Relaxed structures: amorphous Si0.9Ge0.1O2 on GaN

The learned potential PET-MAD made the insulator by melting and quenching. DFT then relaxed each cell, the stacks only partly.

A periodic stack with two interfaces, and hydrogen caps where the channel is cut (Ga120Ge4H18N120O89Si36), relaxed in r2SCAN:
387
Lattice="9.5674 5.5237 0 -9.5674 5.5237 0 0 0 46.8703" pbc="T T T"
Ga 1.597 2.742 0
Ga -3.213 5.505 0.085
Ga -6.389 5.569 0.15
Ga -4.699 8.323 0.152
Ga -1.629 2.755 0.27
N 3.119 7.317 0.528
N -1.59 10.019 0.508
N -0.026 1.822 0.636
N -7.969 4.613 0.642
N 1.614 4.566 0.609
N -0.003 7.283 0.649
N 6.311 7.377 0.585
N 3.218 1.882 0.68
N -4.832 4.6 0.729
N -1.607 4.587 0.678
N 4.827 4.665 0.698
N -3.164 7.316 0.704
Ga 3.169 7.353 2.533
Ga -1.601 10.097 2.513
Ga 0.009 1.83 2.616
Ga 3.196 1.851 2.623
Ga -4.788 4.601 2.636
Ga -1.592 4.618 2.63
Ga 1.601 4.606 2.564
Ga 4.787 4.624 2.606
Ga -3.174 7.364 2.615
Ga -0.008 7.357 2.569
Ga 6.35 7.355 2.591
Ga 1.593 10.12 2.595
N 0 0 3.237
N -4.784 2.762 3.237
N -1.595 2.762 3.237
N 1.595 2.762 3.237
N 4.784 2.762 3.237
N -6.378 5.524 3.237
N -3.189 5.524 3.237
N 0 5.524 3.237
N 3.189 5.524 3.237
N 6.378 5.524 3.237
N -1.595 8.286 3.237
N 1.595 8.286 3.237
Ga 0 0 5.194
Ga -4.784 2.762 5.194
Ga -1.595 2.762 5.194
Ga 1.595 2.762 5.194
Ga 4.784 2.762 5.194
Ga -6.378 5.524 5.194
Ga -3.189 5.524 5.194
Ga 0 5.524 5.194
Ga 3.189 5.524 5.194
Ga 6.378 5.524 5.194
Ga -1.595 8.286 5.194
Ga 1.595 8.286 5.194
N -3.189 1.841 5.835
N 0 1.841 5.835
N 3.189 1.841 5.835
N -7.973 4.603 5.835
N -4.784 4.603 5.835
N -1.595 4.603 5.835
N 1.595 4.603 5.835
N 4.784 4.603 5.835
N 7.973 4.603 5.835
N -3.189 7.365 5.835
N 0 7.365 5.835
N 3.189 7.365 5.835
Ga -3.189 1.841 7.792
Ga 0 1.841 7.792
Ga 3.189 1.841 7.792
Ga -7.973 4.603 7.792
Ga -4.784 4.603 7.792
Ga -1.595 4.603 7.792
Ga 1.595 4.603 7.792
Ga 4.784 4.603 7.792
Ga 7.973 4.603 7.792
Ga -3.189 7.365 7.792
Ga 0 7.365 7.792
Ga 3.189 7.365 7.792
N 0 0 8.432
N -4.784 2.762 8.432
N -1.595 2.762 8.432
N 1.595 2.762 8.432
N 4.784 2.762 8.432
N -6.378 5.524 8.432
N -3.189 5.524 8.432
N 0 5.524 8.432
N 3.189 5.524 8.432
N 6.378 5.524 8.432
N -1.595 8.286 8.432
N 1.595 8.286 8.432
Ga 0 0 10.389
Ga -4.784 2.762 10.389
Ga -1.595 2.762 10.389
Ga 1.595 2.762 10.389
Ga 4.784 2.762 10.389
Ga -6.378 5.524 10.389
Ga -3.189 5.524 10.389
Ga 0 5.524 10.389
Ga 3.189 5.524 10.389
Ga 6.378 5.524 10.389
Ga -1.595 8.286 10.389
Ga 1.595 8.286 10.389
N -3.189 1.841 11.029
N 0 1.841 11.029
N 3.189 1.841 11.029
N -7.973 4.603 11.029
N -4.784 4.603 11.029
N -1.595 4.603 11.029
N 1.595 4.603 11.029
N 4.784 4.603 11.029
N 7.973 4.603 11.029
N -3.189 7.365 11.029
N 0 7.365 11.029
N 3.189 7.365 11.029
H -3.189 1.841 12.049
H 0 1.841 12.049
H 3.189 1.841 12.049
H -7.973 4.603 12.049
H -1.595 4.603 12.049
H 4.784 4.603 12.049
H -3.189 7.365 12.049
H 0 7.365 12.049
H 3.189 7.365 12.049
H -3.189 1.841 16.009
H 0 1.841 16.009
H 3.189 1.841 16.009
H -7.973 4.603 16.009
H -1.595 4.603 16.009
H 4.784 4.603 16.009
H -3.189 7.365 16.009
H 0 7.365 16.009
H 3.189 7.365 16.009
N -3.189 1.841 17.029
N 0 1.841 17.029
N 3.189 1.841 17.029
N -7.973 4.603 17.029
N -4.784 4.603 17.029
N -1.595 4.603 17.029
N 1.595 4.603 17.029
N 4.784 4.603 17.029
N 7.973 4.603 17.029
N -3.189 7.365 17.029
N 0 7.365 17.029
N 3.189 7.365 17.029
Ga 0 0 17.669
Ga -4.784 2.762 17.669
Ga -1.595 2.762 17.669
Ga 1.595 2.762 17.669
Ga 4.784 2.762 17.669
Ga -6.378 5.524 17.669
Ga -3.189 5.524 17.669
Ga 0 5.524 17.669
Ga 3.189 5.524 17.669
Ga 6.378 5.524 17.669
Ga -1.595 8.286 17.669
Ga 1.595 8.286 17.669
N 0 0 19.626
N -4.784 2.762 19.626
N -1.595 2.762 19.626
N 1.595 2.762 19.626
N 4.784 2.762 19.626
N -6.378 5.524 19.626
N -3.189 5.524 19.626
N 0 5.524 19.626
N 3.189 5.524 19.626
N 6.378 5.524 19.626
N -1.595 8.286 19.626
N 1.595 8.286 19.626
Ga -3.189 1.841 20.266
Ga 0 1.841 20.266
Ga 3.189 1.841 20.266
Ga -7.973 4.603 20.266
Ga -4.784 4.603 20.266
Ga -1.595 4.603 20.266
Ga 1.595 4.603 20.266
Ga 4.784 4.603 20.266
Ga 7.973 4.603 20.266
Ga -3.189 7.365 20.266
Ga 0 7.365 20.266
Ga 3.189 7.365 20.266
N -3.189 1.841 22.223
N 0 1.841 22.223
N 3.189 1.841 22.223
N -7.973 4.603 22.223
N -4.784 4.603 22.223
N -1.595 4.603 22.223
N 1.595 4.603 22.223
N 4.784 4.603 22.223
N 7.973 4.603 22.223
N -3.189 7.365 22.223
N 0 7.365 22.223
N 3.189 7.365 22.223
Ga 0 0 22.863
Ga -4.784 2.762 22.863
Ga -1.595 2.762 22.863
Ga 1.595 2.762 22.863
Ga 4.784 2.762 22.863
Ga -6.378 5.524 22.863
Ga -3.189 5.524 22.863
Ga 0 5.524 22.863
Ga 3.189 5.524 22.863
Ga 6.378 5.524 22.863
Ga -1.595 8.286 22.863
Ga 1.595 8.286 22.863
N 0 0 24.82
N -4.784 2.762 24.82
N -1.595 2.762 24.82
N 1.595 2.762 24.82
N 4.784 2.762 24.82
N -6.378 5.524 24.82
N -3.189 5.524 24.82
N 0 5.524 24.82
N 3.189 5.524 24.82
N 6.378 5.524 24.82
N -1.595 8.286 24.82
N 1.595 8.286 24.82
Ga -4.79 4.605 25.433
Ga -1.58 4.59 25.443
Ga 1.589 4.592 25.436
Ga -0.018 7.366 25.444
Ga 3.197 7.368 25.402
Ga -3.182 1.842 25.498
Ga 0.012 1.823 25.525
Ga 3.191 1.843 25.488
Ga -7.993 4.618 25.461
Ga 4.811 4.614 25.475
Ga 7.972 4.612 25.539
Ga -3.184 7.372 25.502
N -4.797 4.62 27.349
N 3.201 7.367 27.328
N -1.523 4.579 27.367
N 1.615 4.584 27.363
N 4.854 4.662 27.442
N -0.036 7.377 27.385
N 1.539 10.125 27.405
N 0.058 1.776 27.5
N -3.168 1.887 27.459
N 7.95 4.619 27.512
N -6.349 7.356 27.452
N -3.176 7.364 27.507
Ga 1.579 8.271 27.842
Ga 3.21 5.535 27.86
Ga -4.778 2.797 28.01
Ga -6.396 5.499 28.017
Ga -3.163 5.471 27.95
Ga 0.022 5.524 27.991
Ga -1.531 2.769 28.111
Ga 1.618 2.756 28.117
Ga 4.8 2.798 28.089
Ga -1.585 8.298 28.186
Ga 6.425 5.614 28.251
Ga -0.021 10.984 28.295
O -2.983 4.802 29.602
O -6.68 5.057 29.778
O 2.961 5.501 29.838
O 0.319 5.773 29.789
O 1.852 7.985 29.765
O 4.392 8.369 29.799
O -1.196 2.472 29.884
O 1.943 3.042 29.915
O 4.6 3.285 29.86
O -1.476 8.307 30.018
O 6.635 5.996 30.084
O -0.17 10.565 30.143
Si 3.096 9.113 30.341
Si 3.216 3.858 30.406
Si 1.633 6.412 30.362
Si -2.155 1.656 30.881
Si -0.852 9.391 31.035
Si -3.101 4.357 31.088
O -3.187 2.792 31.492
O -4.455 5.047 31.714
O 2.774 9.015 31.924
O 3.29 4.188 31.987
O -1.863 4.977 31.978
O 1.711 6.6 31.965
O 0.206 8.719 32.151
O -1.971 9.8 32.231
O -1.364 1.306 32.335
Si 1.613 8.11 32.599
O -2.624 7.39 32.669
O 4.573 6.484 32.955
Si 4.097 4.942 33.14
Si -2.18 5.95 33.198
Si -4.777 5.064 33.276
Si -2.758 8.876 33.28
O 5.342 3.991 33.539
O -5.819 6.274 33.526
O -5.127 3.591 33.82
Si -1.515 1.713 33.872
O -3.416 5.4 34.109
Si 4.984 7.612 34.057
O -0.718 3.103 34.244
O 1.901 7.953 34.195
O -0.937 5.788 34.262
O -3.021 1.998 34.361
O 3.045 5.072 34.392
O -8.03 5.68 34.575
O 2.117 2.685 34.658
Si -6.813 6.713 34.688
O -2.314 8.571 34.855
O -0.962 0.634 34.987
Si -0.82 4.419 35.108
Si 2.332 4.087 35.391
O 4.193 7.331 35.458
O 0.042 9.275 35.495
Si 0.304 10.866 35.533
Si 2.707 7.938 35.598
O 0.753 4.694 35.776
O -6.059 6.7 36.102
Si -1.282 8.572 36.064
O 2.678 9.344 36.41
O -1.68 4.33 36.474
O 2.045 6.912 36.683
O -0.854 7.105 36.716
O 3.066 4.073 36.811
Ge 0.568 6.162 36.98
O -8.771 5.557 37.106
O -4.004 5.808 37.314
O -1.792 9.495 37.289
Si -5.454 6.453 37.559
Si -7.583 4.563 37.675
Ge -2.79 4.671 37.79
Si 3.923 3.889 38.176
O 5.395 4.529 38.171
O -3.407 3.167 38.389
O 0.64 5.299 38.447
O -6.447 5.477 38.375
O -5.464 7.828 38.397
Si 6.86 3.984 38.615
O 1.49 9.076 38.85
O -1.938 5.468 39.065
O -2.775 8.003 39.143
O 3.061 4.619 39.348
O 1.18 2.949 39.528
O 3.881 8.308 39.526
Si 1.476 4.585 39.626
Si -4.107 2.795 39.828
O 7.473 4.913 39.791
Si -2.204 6.775 39.998
Si 2.449 8.675 40.132
O -1.446 1.911 40.2
Ge 0.223 1.789 40.254
O 5.717 6.777 40.275
O -0.767 7.141 40.614
O -8.853 5.791 40.707
Si 7.123 6.176 40.738
O -3.499 3.721 40.991
O 0.925 5.096 41.034
O 1.766 7.489 40.964
O -6.821 4.396 41.121
O -3.343 6.472 41.1
Si 0.494 6.634 41.494
Si -7.924 5.188 41.965
Ge -3.332 5.057 42.118
O 7.397 6.002 42.299
O -7.511 6.476 42.792
O 0.782 9.682 42.794
O -4.825 4.928 42.983
O -1.857 5.11 43.026
O 0.148 6.692 43.039
O 5.471 4.554 43.159
O 3.672 2.711 43.486
Si 6.907 5.14 43.647
O -1.529 9.516 43.864
Si 2.681 1.624 44.135
Si -0.929 6.007 44.115
Si 4.458 3.912 44.27
Si 0.054 9.661 44.263
Si -4.915 4.729 44.583
O 3.495 4.99 44.996
O -9.353 5.551 45.014
O -6.123 5.873 45.008
O 6.702 5.999 44.993
O 1.669 2.332 45.111
O -5.407 3.299 45.112
O -0.109 4.994 45.066
O -1.655 7.074 45.078
O -3.513 5.138 45.205
O 0.735 8.515 45.15
O 5.404 3.137 45.324
Ga -1.594 8.072 46.678
Ga 3.226 5.441 46.769
Ga 0.011 5.458 46.833
Ga 6.406 5.502 46.76
Ga 1.505 8.29 46.812
Ga 4.676 8.321 46.834
Ga -0.007 11.03 46.826

A periodic stack with two interfaces, and hydrogen caps where the channel is cut (Ga120Ge4H18N120O89Si36), relaxed in r2SCAN:
387
Lattice="9.5674 5.5237 0 -9.5674 5.5237 0 0 0 47.3634" pbc="T T T"
Ga -4.719 2.763 0.025
Ga -6.385 5.519 0.028
Ga 3.302 5.538 0.044
Ga -1.561 2.711 0.063
Ga 6.24 5.507 0.109
Ga -4.777 8.241 0.123
Ga -3.205 5.463 0.268
N 7.92 4.583 0.492
N 0.05 1.811 0.619
N 3.155 1.852 0.627
N 1.638 4.652 0.609
N -3.147 7.317 0.641
N -0.002 7.374 0.567
N 3.231 7.381 0.629
N 1.576 10.111 0.59
N -4.806 4.592 0.723
N -1.591 4.57 0.675
N 6.402 7.328 0.716
N 4.758 4.514 0.809
Ga -0.001 7.37 2.54
Ga -1.597 10.123 2.524
Ga -3.186 1.839 2.626
Ga 0.016 1.83 2.564
Ga 3.174 1.848 2.581
Ga -4.798 4.597 2.647
Ga -1.583 4.593 2.627
Ga 1.605 4.607 2.566
Ga -3.175 7.373 2.61
Ga 3.191 7.369 2.582
Ga 1.586 10.123 2.552
Ga 4.776 4.597 2.683
N 0 0 3.237
N -4.784 2.762 3.237
N -1.595 2.762 3.237
N 1.595 2.762 3.237
N 4.784 2.762 3.237
N -6.378 5.524 3.237
N -3.189 5.524 3.237
N 0 5.524 3.237
N 3.189 5.524 3.237
N 6.378 5.524 3.237
N -1.595 8.286 3.237
N 1.595 8.286 3.237
Ga 0 0 5.194
Ga -4.784 2.762 5.194
Ga -1.595 2.762 5.194
Ga 1.595 2.762 5.194
Ga 4.784 2.762 5.194
Ga -6.378 5.524 5.194
Ga -3.189 5.524 5.194
Ga 0 5.524 5.194
Ga 3.189 5.524 5.194
Ga 6.378 5.524 5.194
Ga -1.595 8.286 5.194
Ga 1.595 8.286 5.194
N -3.189 1.841 5.834
N 0 1.841 5.834
N 3.189 1.841 5.834
N -7.973 4.603 5.834
N -4.784 4.603 5.834
N -1.595 4.603 5.834
N 1.595 4.603 5.834
N 4.784 4.603 5.834
N 7.973 4.603 5.834
N -3.189 7.365 5.834
N 0 7.365 5.834
N 3.189 7.365 5.834
Ga -3.189 1.841 7.791
Ga 0 1.841 7.791
Ga 3.189 1.841 7.791
Ga -7.973 4.603 7.791
Ga -4.784 4.603 7.791
Ga -1.595 4.603 7.791
Ga 1.595 4.603 7.791
Ga 4.784 4.603 7.791
Ga 7.973 4.603 7.791
Ga -3.189 7.365 7.791
Ga 0 7.365 7.791
Ga 3.189 7.365 7.791
N 0 0 8.432
N -4.784 2.762 8.432
N -1.595 2.762 8.432
N 1.595 2.762 8.432
N 4.784 2.762 8.432
N -6.378 5.524 8.432
N -3.189 5.524 8.432
N 0 5.524 8.432
N 3.189 5.524 8.432
N 6.378 5.524 8.432
N -1.595 8.286 8.432
N 1.595 8.286 8.432
Ga 0 0 10.389
Ga -4.784 2.762 10.389
Ga -1.595 2.762 10.389
Ga 1.595 2.762 10.389
Ga 4.784 2.762 10.389
Ga -6.378 5.524 10.389
Ga -3.189 5.524 10.389
Ga 0 5.524 10.389
Ga 3.189 5.524 10.389
Ga 6.378 5.524 10.389
Ga -1.595 8.286 10.389
Ga 1.595 8.286 10.389
N -3.189 1.841 11.029
N 0 1.841 11.029
N 3.189 1.841 11.029
N -7.973 4.603 11.029
N -4.784 4.603 11.029
N -1.595 4.603 11.029
N 1.595 4.603 11.029
N 4.784 4.603 11.029
N 7.973 4.603 11.029
N -3.189 7.365 11.029
N 0 7.365 11.029
N 3.189 7.365 11.029
H -3.189 1.841 12.049
H 0 1.841 12.049
H 3.189 1.841 12.049
H -7.973 4.603 12.049
H -1.595 4.603 12.049
H 4.784 4.603 12.049
H -3.189 7.365 12.049
H 0 7.365 12.049
H 3.189 7.365 12.049
H -3.189 1.841 16.009
H 0 1.841 16.009
H 3.189 1.841 16.009
H -7.973 4.603 16.009
H -1.595 4.603 16.009
H 4.784 4.603 16.009
H -3.189 7.365 16.009
H 0 7.365 16.009
H 3.189 7.365 16.009
N -3.189 1.841 17.029
N 0 1.841 17.029
N 3.189 1.841 17.029
N -7.973 4.603 17.029
N -4.784 4.603 17.029
N -1.595 4.603 17.029
N 1.595 4.603 17.029
N 4.784 4.603 17.029
N 7.973 4.603 17.029
N -3.189 7.365 17.029
N 0 7.365 17.029
N 3.189 7.365 17.029
Ga 0 0 17.669
Ga -4.784 2.762 17.669
Ga -1.595 2.762 17.669
Ga 1.595 2.762 17.669
Ga 4.784 2.762 17.669
Ga -6.378 5.524 17.669
Ga -3.189 5.524 17.669
Ga 0 5.524 17.669
Ga 3.189 5.524 17.669
Ga 6.378 5.524 17.669
Ga -1.595 8.286 17.669
Ga 1.595 8.286 17.669
N 0 0 19.626
N -4.784 2.762 19.626
N -1.595 2.762 19.626
N 1.595 2.762 19.626
N 4.784 2.762 19.626
N -6.378 5.524 19.626
N -3.189 5.524 19.626
N 0 5.524 19.626
N 3.189 5.524 19.626
N 6.378 5.524 19.626
N -1.595 8.286 19.626
N 1.595 8.286 19.626
Ga -3.189 1.841 20.266
Ga 0 1.841 20.266
Ga 3.189 1.841 20.266
Ga -7.973 4.603 20.266
Ga -4.784 4.603 20.266
Ga -1.595 4.603 20.266
Ga 1.595 4.603 20.266
Ga 4.784 4.603 20.266
Ga 7.973 4.603 20.266
Ga -3.189 7.365 20.266
Ga 0 7.365 20.266
Ga 3.189 7.365 20.266
N -3.189 1.841 22.223
N 0 1.841 22.223
N 3.189 1.841 22.223
N -7.973 4.603 22.223
N -4.784 4.603 22.223
N -1.595 4.603 22.223
N 1.595 4.603 22.223
N 4.784 4.603 22.223
N 7.973 4.603 22.223
N -3.189 7.365 22.223
N 0 7.365 22.223
N 3.189 7.365 22.223
Ga 0 0 22.863
Ga -4.784 2.762 22.863
Ga -1.595 2.762 22.863
Ga 1.595 2.762 22.863
Ga 4.784 2.762 22.863
Ga -6.378 5.524 22.863
Ga -3.189 5.524 22.863
Ga 0 5.524 22.863
Ga 3.189 5.524 22.863
Ga 6.378 5.524 22.863
Ga -1.595 8.286 22.863
Ga 1.595 8.286 22.863
N 0 0 24.82
N -4.784 2.762 24.82
N -1.595 2.762 24.82
N 1.595 2.762 24.82
N 4.784 2.762 24.82
N -6.378 5.524 24.82
N -3.189 5.524 24.82
N 0 5.524 24.82
N 3.189 5.524 24.82
N 6.378 5.524 24.82
N -1.595 8.286 24.82
N 1.595 8.286 24.82
Ga -4.791 4.588 25.444
Ga 1.591 4.608 25.421
Ga 4.791 4.612 25.439
Ga -6.373 7.365 25.441
Ga -3.176 7.38 25.443
Ga -0.007 7.367 25.423
Ga -0.019 1.842 25.497
Ga -7.963 4.615 25.46
Ga -1.575 4.596 25.481
Ga 7.975 4.605 25.526
Ga 3.184 7.369 25.451
Ga -3.19 1.846 25.554
N 1.581 4.582 27.341
N -0.006 7.37 27.298
N 3.213 1.876 27.408
N -4.747 4.574 27.395
N 4.812 4.618 27.354
N -7.881 4.674 27.378
N -3.158 7.39 27.402
N 3.169 7.358 27.374
N -0.032 1.882 27.501
N -1.564 4.632 27.472
N 8.008 4.631 27.504
N -3.185 1.868 27.579
Ga -3.182 5.548 27.81
Ga 1.605 2.772 27.872
Ga 1.582 8.312 27.95
Ga 4.831 2.806 27.964
Ga 3.194 5.511 27.956
Ga 0.055 5.592 28.048
Ga -9.487 5.531 28.126
Ga -6.296 5.543 28.069
Ga -1.476 8.286 28.14
Ga 6.367 5.51 28.151
Ga 4.711 8.271 28.159
Ga -1.601 2.833 28.294
O 0.791 8.606 29.526
O 3.06 5.203 29.707
O -5.569 5.893 29.729
O 0.474 5.89 29.757
O 4.082 8.423 29.836
O 4.831 2.831 29.872
O 5.952 5.287 29.924
O -9.086 5.788 29.885
O -1.888 8.047 29.861
O -1.599 3.302 30.066
O 2.327 2.266 30.609
Si 1.823 5.714 30.623
Si -5.712 7.18 30.645
Ge 0.85 9.839 30.748
Si 5.413 4.133 30.876
Si 3.314 8.347 31.251
O 2.318 7.059 31.377
Si -1.631 8.376 31.418
O -7.153 4.178 31.514
Si -1.418 3.147 31.679
O 1.417 4.541 31.653
O -0.444 9.408 31.814
Si 1.49 2.968 31.879
O 4.134 4.162 31.881
O -3.019 9.091 31.868
O 0.003 2.388 31.979
O -1.448 7.027 32.248
O -5.133 7.14 32.167
O -2.603 2.228 32.267
O 4.38 8.284 32.455
O -1.437 4.508 32.58
Si 3.977 2.967 33.01
Si 5.64 7.571 33.146
O 2.383 2.696 33.212
Si -1.056 5.905 33.311
O 5.417 5.967 33.312
O 0.507 6.031 33.716
O 2.962 5.379 34.14
O 4.738 3.55 34.32
Si 4.537 5.187 34.427
O -3.848 2.637 34.655
O -1.821 6.173 34.714
Si 1.575 5.714 34.867
O 1.024 4.517 35.828
O 4.881 5.897 35.84
O 1.837 6.964 35.853
Si 5.296 7.478 36.063
Si -1.708 6.819 36.197
O -1.19 8.378 36.196
O 1.329 9.398 36.4
O 3.971 8.265 36.638
O 8.707 5.516 36.661
O -3.228 6.634 36.731
Si 2.341 8.152 36.807
O -2.903 1.937 36.941
Si -0.249 9.536 36.878
O -0.671 6.004 37.155
Si 0.445 4.832 37.317
Si 7.614 6.307 37.615
O -0.183 3.549 38.033
O 6.596 5.126 37.968
Si -4.185 6.825 38.008
O -4.6 8.386 38.026
O -5.579 5.957 38.087
O 1.704 5.263 38.252
O 2.036 7.918 38.401
O -0.207 9.282 38.495
O -1.222 1.457 38.896
Ge 5.495 4.25 38.902
Si -1.03 3.017 39.32
O -2.375 3.89 39.333
O -3.344 6.33 39.311
Si 1.124 8.902 39.331
O 4.116 5.237 39.374
O 2.679 3.082 39.509
O -7.521 4.698 39.548
Si 2.562 4.716 39.488
Si -6.039 5.306 39.525
O -4.873 4.268 39.962
Si -3.367 4.886 40.072
O -2.925 9.135 40.11
O -0.266 3.341 40.725
O -5.995 6.436 40.694
O 0.646 8.282 40.746
Si 3.156 2.425 40.921
O 1.775 5.027 40.902
O -2.798 1.792 41.147
O 4.401 3.308 41.507
O -2.988 5.262 41.6
Ge 6.095 3.63 41.731
Si 0.924 3.849 41.699
O 1.919 2.589 41.929
Si 0.32 8.205 42.324
Ge 7.474 6.475 42.361
O 7.09 4.765 42.533
O -1.084 7.432 42.668
O 1.464 7.32 43.016
O 0.158 9.627 43.017
O -0.531 1.082 43.124
Si -3.439 4.945 43.106
O 0.503 4.338 43.187
O -5.036 5.095 43.276
O -3.401 8.149 43.318
O -2.825 3.509 43.472
O -7.609 5.727 43.617
O 4.603 4.604 43.788
Si -9.176 5.46 43.865
O 3.844 7.16 43.929
O -5.849 7.54 43.87
Si -2.011 7.367 43.992
Si -6.123 5.951 44.137
O 6.367 6.658 44.148
O -2.702 5.928 44.19
Si 4.819 3.07 44.269
Si 2.277 7.127 44.372
Si 4.859 6.05 44.458
Si -2.9 2.67 44.826
Si 0.918 4.461 44.761
O 2.15 5.584 44.947
O -1.524 8.026 45.346
O 0.025 10.865 45.419
O 1.482 3.119 45.47
O 1.894 8.185 45.501
O -1.545 2.515 45.632
O -0.279 5.185 45.57
O -4.125 3.183 45.717
O -5.912 5.635 45.677
O -4.294 8.548 45.77
O 4.826 5.906 46.078
Ga -1.6 8.246 47.178
Ga -0.007 11.041 47.213
Ga 1.588 2.804 47.273
Ga -0.009 5.518 47.334
Ga 1.626 8.273 47.296
